Relaxed structures: Fm-3m NaCl(100) on R-3m KDyS2(10-14)

9 cells of NaCl(100) on 4 of KDyS2(10-14), with [01-1] along [4-40-1]; the film is strained by +3.6% and −3.5% in the plane and +0.3% along its normal. The learned potential PET-MAD placed the film on the substrate, for up to three pairs of terminations. DFT then relaxed up to 6 Å on each side of the interface, with the rest of the substrate held and the rest of the film rigid, and the same atoms of each slab alone.

The interface (63 Cl, 28 Dy, 28 K, 63 Na and 56 S atoms), relaxed in r2SCAN+rVV10:
238
Lattice="8.0367 8.6279 0 -8.0367 8.6279 0 0 0 51.2" pbc="T T F"
K -4.013 5.969 6.658
K 0.006 5.969 6.658
K 4.024 5.969 6.658
S -6.025 8.453 6.653
S -2.007 8.453 6.653
S 2.012 8.453 6.653
S 6.03 8.453 6.653
K 0.006 14.597 6.658
Dy 0 1.564 7.037
S -2.008 3.482 7.005
S 2.011 3.482 7.005
Dy -4.018 10.192 7.037
Dy 0 10.192 7.037
Dy 4.018 10.192 7.037
S -2.008 12.11 7.005
S 2.011 12.11 7.005
S 0.001 1.685 9.682
S -4.018 10.313 9.682
S 0.001 10.313 9.682
S 4.019 10.313 9.682
Dy -2.01 3.602 9.754
Dy 2.009 3.602 9.754
K -6.026 7.853 9.755
K -2.007 7.853 9.755
K 2.011 7.853 9.755
K 6.029 7.853 9.755
Dy -2.01 12.23 9.754
Dy 2.009 12.23 9.754
S -4.019 5.452 9.933
S 0 5.452 9.933
S 4.018 5.452 9.933
S 0 14.08 9.933
S -2.009 3.582 12.531
S 2.009 3.582 12.531
S -2.009 12.21 12.531
S 2.009 12.21 12.531
K 0 1.142 12.711
Dy -4.018 5.456 12.711
Dy 0 5.456 12.711
Dy 4.018 5.456 12.711
K -4.018 9.77 12.711
K 0 9.77 12.711
K 4.018 9.77 12.711
Dy 0 14.084 12.711
S -6.028 7.329 12.892
S -2.009 7.329 12.892
S 2.009 7.329 12.892
S 6.028 7.329 12.892
S -4.018 5.454 15.464
S 0 5.454 15.464
S 4.018 5.454 15.464
S 0 14.082 15.464
K -2.009 3.013 15.645
K 2.009 3.013 15.645
Dy -6.028 7.327 15.645
Dy -2.009 7.327 15.645
Dy 2.009 7.327 15.645
Dy 6.028 7.327 15.645
K -2.009 11.641 15.645
K 2.009 11.641 15.645
S 0 0.573 15.826
S -4.018 9.201 15.826
S 0 9.201 15.826
S 4.018 9.201 15.826
S -6.028 7.325 18.398
S -2.009 7.325 18.398
S 2.009 7.325 18.398
S 6.028 7.325 18.398
Dy 0 0.571 18.579
K -4.018 4.885 18.579
K 0 4.885 18.579
K 4.018 4.885 18.579
Dy -4.018 9.199 18.579
Dy 0 9.199 18.579
Dy 4.018 9.199 18.579
K 0 13.513 18.579
S -2.009 2.444 18.76
S 2.009 2.444 18.76
S -2.009 11.072 18.76
S 2.009 11.072 18.76
S 0.006 9.195 21.345
S 4.014 9.195 21.345
S -0.001 0.567 21.352
S -4.015 9.195 21.352
Dy -1.99 2.415 21.523
K -6.026 6.816 21.512
K -1.987 6.789 21.528
K 6.007 6.79 21.528
Dy -2.026 11.043 21.522
Dy 2.01 11.027 21.503
Dy 2.01 2.435 21.553
S -4.025 4.334 21.579
K 2.01 6.757 21.579
S 0.009 12.962 21.579
S -0.006 4.314 21.669
S -4.009 12.943 21.668
Dy -4.028 4.444 24.175
S -1.948 11.142 24.25
S 2.01 11.17 24.249
Dy 0.013 13.073 24.173
S -2.066 2.514 24.251
S 2.012 2.501 24.275
Dy -0.032 4.369 24.367
Dy 4.056 4.37 24.364
S -2.008 6.181 24.613
K 0.018 8.715 24.605
K 4.003 8.716 24.606
S -2.007 14.812 24.615
S 2.011 14.838 24.624
K 0.011 0.035 24.655
S 2.012 6.087 24.694
K -4.025 8.664 24.655
Cl -0.558 4.083 27.388
Cl -3.425 12.709 27.392
Na 2.026 4.454 27.647
Na -6.008 6.864 27.552
Na 4.754 6.944 27.636
Na -0.692 6.949 27.65
Cl -6.008 9.722 27.669
Cl -0.662 9.867 27.678
Cl 4.722 9.865 27.677
Cl 2.032 12.725 27.794
Na -0.634 1.28 27.906
Na -3.269 4.186 27.861
Cl -3.355 7.072 27.868
Cl 2.032 7.237 27.943
Na -3.344 9.909 27.904
Na 2.03 9.999 27.857
Na -0.708 12.811 27.865
Cl -0.622 15.696 27.866
Cl -3.29 4.107 30.549
Cl 2.029 4.128 30.45
Cl -0.66 6.969 30.531
Cl 4.721 6.968 30.53
Na -6.007 9.823 30.486
Na -0.639 9.835 30.528
Na 4.698 9.832 30.526
Cl -0.654 1.313 30.588
Na -0.622 4.152 30.583
Cl -6.007 6.986 30.574
Na -3.344 7.022 30.585
Na 2.031 7.053 30.607
Cl -3.323 9.941 30.588
Cl 2.03 9.939 30.607
Cl -0.687 12.735 30.55
Na -3.356 12.781 30.582
Na 2.03 12.793 30.572
Na -0.633 15.65 30.584
Na -0.649 1.257 33.348
Na -3.328 4.133 33.348
Cl -0.649 4.133 33.348
Na 2.03 4.133 33.348
Na -6.007 7.009 33.348
Cl -3.328 7.009 33.348
Na -0.649 7.009 33.348
Cl 2.03 7.009 33.348
Na 4.709 7.009 33.348
Cl -6.007 9.885 33.348
Na -3.328 9.885 33.348
Cl -0.649 9.885 33.348
Na 2.03 9.885 33.348
Cl 4.709 9.885 33.348
Cl -3.328 12.761 33.348
Na -0.649 12.761 33.348
Cl 2.03 12.761 33.348
Cl -0.649 15.637 33.348
Cl -0.649 1.257 36.133
Cl -3.328 4.133 36.133
Na -0.649 4.133 36.133
Cl 2.03 4.133 36.133
Cl -6.007 7.009 36.133
Na -3.328 7.009 36.133
Cl -0.649 7.009 36.133
Na 2.03 7.009 36.133
Cl 4.709 7.009 36.133
Na -6.007 9.885 36.133
Cl -3.328 9.885 36.133
Na -0.649 9.885 36.133
Cl 2.03 9.885 36.133
Na 4.709 9.885 36.133
Na -3.328 12.761 36.133
Cl -0.649 12.761 36.133
Na 2.03 12.761 36.133
Na -0.649 15.637 36.133
Na -0.649 1.257 38.918
Na -3.328 4.133 38.918
Cl -0.649 4.133 38.918
Na 2.03 4.133 38.918
Na -6.007 7.009 38.918
Cl -3.328 7.009 38.918
Na -0.649 7.009 38.918
Cl 2.03 7.009 38.918
Na 4.709 7.009 38.918
Cl -6.007 9.885 38.918
Na -3.328 9.885 38.918
Cl -0.649 9.885 38.918
Na 2.03 9.885 38.918
Cl 4.709 9.885 38.918
Cl -3.328 12.761 38.918
Na -0.649 12.761 38.918
Cl 2.03 12.761 38.918
Cl -0.649 15.637 38.918
Cl -0.643 1.255 41.689
Cl -3.322 4.131 41.689
Na -0.639 4.141 41.721
Cl 2.036 4.131 41.689
Cl -6.001 7.007 41.689
Na -3.318 7.016 41.721
Cl -0.643 7.007 41.689
Na 2.04 7.016 41.721
Cl 4.715 7.007 41.689
Na -5.997 9.892 41.721
Cl -3.322 9.883 41.689
Na -0.639 9.892 41.721
Cl 2.036 9.883 41.689
Na 4.719 9.892 41.721
Na -3.318 12.768 41.721
Cl -0.643 12.759 41.689
Na 2.04 12.768 41.721
Na -0.639 15.644 41.721
Na -0.645 1.259 44.431
Na -3.324 4.135 44.431
Na 2.034 4.135 44.431
Na -6.003 7.011 44.431
Na -0.645 7.011 44.431
Na 4.713 7.011 44.431
Na -3.324 9.887 44.431
Na 2.034 9.887 44.431
Na -0.645 12.763 44.431
Cl -0.645 4.133 44.538
Cl -3.324 7.008 44.538
Cl 2.034 7.008 44.538
Cl -6.003 9.884 44.538
Cl -0.645 9.884 44.538
Cl 4.713 9.884 44.538
Cl -3.324 12.76 44.538
Cl 2.034 12.76 44.538
Cl -0.645 15.636 44.538

The strained slab of Fm-3m NaCl(100) alone (63 Cl and 63 Na atoms), relaxed in r2SCAN+rVV10:
126
Lattice="8.0367 8.6279 0 -8.0367 8.6279 0 0 0 30.24" pbc="T T F"
Cl -0.644 4.124 6.718
Cl -3.323 7.003 6.718
Cl 2.036 7.001 6.719
Cl -6 9.878 6.721
Cl -0.643 9.877 6.718
Cl 4.715 9.88 6.718
Cl -3.321 12.754 6.718
Cl 2.033 12.757 6.717
Cl -0.643 15.631 6.721
Na -0.642 1.251 6.831
Na -3.325 4.133 6.827
Na 2.037 4.129 6.827
Na -6.001 7.005 6.828
Na -0.644 7.002 6.827
Na 4.715 7.009 6.827
Na -3.32 9.883 6.827
Na 2.035 9.883 6.827
Na -0.642 12.756 6.826
Na -0.649 4.122 9.523
Na -3.324 7.001 9.525
Na 2.03 7.002 9.523
Na -6.005 9.875 9.522
Na -0.646 9.88 9.522
Na 4.709 9.878 9.523
Na -3.324 12.755 9.523
Na 2.031 12.766 9.52
Na -0.649 15.627 9.523
Cl -0.648 1.25 9.564
Cl -3.327 4.126 9.563
Cl 2.031 4.125 9.562
Cl -6.004 6.995 9.563
Cl -0.647 7.001 9.563
Cl 4.709 7.002 9.563
Cl -3.326 9.878 9.563
Cl 2.031 9.881 9.56
Cl -0.648 12.752 9.563
Na -0.651 1.25 12.334
Na -3.33 4.126 12.334
Cl -0.651 4.126 12.334
Na 2.028 4.126 12.334
Na -6.009 7.002 12.334
Cl -3.33 7.002 12.334
Na -0.651 7.002 12.334
Cl 2.028 7.002 12.334
Na 4.707 7.002 12.334
Cl -6.009 9.878 12.334
Na -3.33 9.878 12.334
Cl -0.651 9.878 12.334
Na 2.028 9.878 12.334
Cl 4.707 9.878 12.334
Cl -3.33 12.754 12.334
Na -0.651 12.754 12.334
Cl 2.028 12.754 12.334
Cl -0.651 15.63 12.334
Cl -0.651 1.25 15.118
Cl -3.33 4.126 15.118
Na -0.651 4.126 15.118
Cl 2.028 4.126 15.118
Cl -6.009 7.002 15.118
Na -3.33 7.002 15.118
Cl -0.651 7.002 15.118
Na 2.028 7.002 15.118
Cl 4.707 7.002 15.118
Na -6.009 9.878 15.118
Cl -3.33 9.878 15.118
Na -0.651 9.878 15.118
Cl 2.028 9.878 15.118
Na 4.707 9.878 15.118
Na -3.33 12.754 15.118
Cl -0.651 12.754 15.118
Na 2.028 12.754 15.118
Na -0.651 15.63 15.118
Na -0.651 1.25 17.903
Na -3.33 4.126 17.903
Cl -0.651 4.126 17.903
Na 2.028 4.126 17.903
Na -6.009 7.002 17.903
Cl -3.33 7.002 17.903
Na -0.651 7.002 17.903
Cl 2.028 7.002 17.903
Na 4.707 7.002 17.903
Cl -6.009 9.878 17.903
Na -3.33 9.878 17.903
Cl -0.651 9.878 17.903
Na 2.028 9.878 17.903
Cl 4.707 9.878 17.903
Cl -3.33 12.754 17.903
Na -0.651 12.754 17.903
Cl 2.028 12.754 17.903
Cl -0.651 15.63 17.903
Cl -0.645 1.248 20.674
Cl -3.324 4.124 20.674
Na -0.641 4.134 20.706
Cl 2.034 4.124 20.674
Cl -6.003 7 20.674
Na -3.32 7.01 20.706
Cl -0.645 7 20.674
Na 2.038 7.01 20.706
Cl 4.713 7 20.674
Na -5.998 9.886 20.706
Cl -3.324 9.876 20.674
Na -0.641 9.886 20.706
Cl 2.034 9.876 20.674
Na 4.717 9.886 20.706
Na -3.32 12.761 20.706
Cl -0.645 12.752 20.674
Na 2.038 12.761 20.706
Na -0.641 15.637 20.706
Na -0.647 1.252 23.416
Na -3.326 4.128 23.416
Na 2.032 4.128 23.416
Na -6.005 7.004 23.416
Na -0.647 7.004 23.416
Na 4.711 7.004 23.416
Na -3.326 9.88 23.416
Na 2.032 9.88 23.416
Na -0.647 12.756 23.416
Cl -0.647 4.126 23.523
Cl -3.326 7.002 23.523
Cl 2.032 7.002 23.523
Cl -6.005 9.877 23.523
Cl -0.647 9.878 23.523
Cl 4.711 9.877 23.523
Cl -3.326 12.754 23.523
Cl 2.032 12.754 23.523
Cl -0.647 15.63 23.523
